Relaxed crystal structures

HgNb2O6 (Pbcn), relaxed in HSE06:
{"group": "Pbcn", "cell": {"a": 4.878, "b": 17.644, "c": 5.241}, "sites": [["Hg", "4c", 0, 0.1005, 0.25], ["Nb", "4c", 0, 0.4422, 0.25], ["Nb", "4c", 0, 0.7792, 0.25], ["O", "8d", 0.2046, 0.4694, 0.5548], ["O", "8d", 0.2369, 0.13, 0.636], ["O", "8d", 0.252, 0.2184, 0.0632]]}

CdNb2O6 (Pbcn), relaxed in HSE06:
{"group": "Pbcn", "cell": {"a": 4.82, "b": 17.496, "c": 5.196}, "sites": [["Cd", "4c", 0, 0.1043, 0.25], ["Nb", "4c", 0, 0.444, 0.25], ["Nb", "4c", 0, 0.7798, 0.25], ["O", "8d", 0.2103, 0.4689, 0.5573], ["O", "8d", 0.2358, 0.1301, 0.6268], ["O", "8d", 0.2449, 0.2163, 0.068]]}

HgTa2O6 (Pbcn), relaxed in HSE06:
{"group": "Pbcn", "cell": {"a": 4.858, "b": 17.635, "c": 5.276}, "sites": [["Hg", "4c", 0, 0.1043, 0.25], ["Ta", "4c", 0, 0.4448, 0.25], ["Ta", "4c", 0, 0.781, 0.25], ["O", "8d", 0.2059, 0.4692, 0.5595], ["O", "8d", 0.2371, 0.1294, 0.6381], ["O", "8d", 0.2468, 0.2186, 0.0606]]}

CdTa2O6 (Pbcn), relaxed in HSE06:
{"group": "Pbcn", "cell": {"a": 4.808, "b": 17.5, "c": 5.227}, "sites": [["Cd", "4c", 0, 0.1064, 0.25], ["Ta", "4c", 0, 0.4458, 0.25], ["Ta", "4c", 0, 0.7812, 0.25], ["O", "8d", 0.2106, 0.4685, 0.5616], ["O", "8d", 0.2359, 0.1295, 0.6279], ["O", "8d", 0.242, 0.2163, 0.0656]]}

MgTa2O6 (Pbcn), relaxed in HSE06:
{"group": "Pbcn", "cell": {"a": 4.683, "b": 16.974, "c": 5.081}, "sites": [["Mg", "4c", 0, 0.108, 0.25], ["Ta", "4c", 0, 0.4461, 0.25], ["Ta", "4c", 0, 0.7809, 0.25], ["O", "8d", 0.2189, 0.4639, 0.5726], ["O", "8d", 0.2298, 0.1288, 0.6003], ["O", "8d", 0.2331, 0.2101, 0.0767]]}
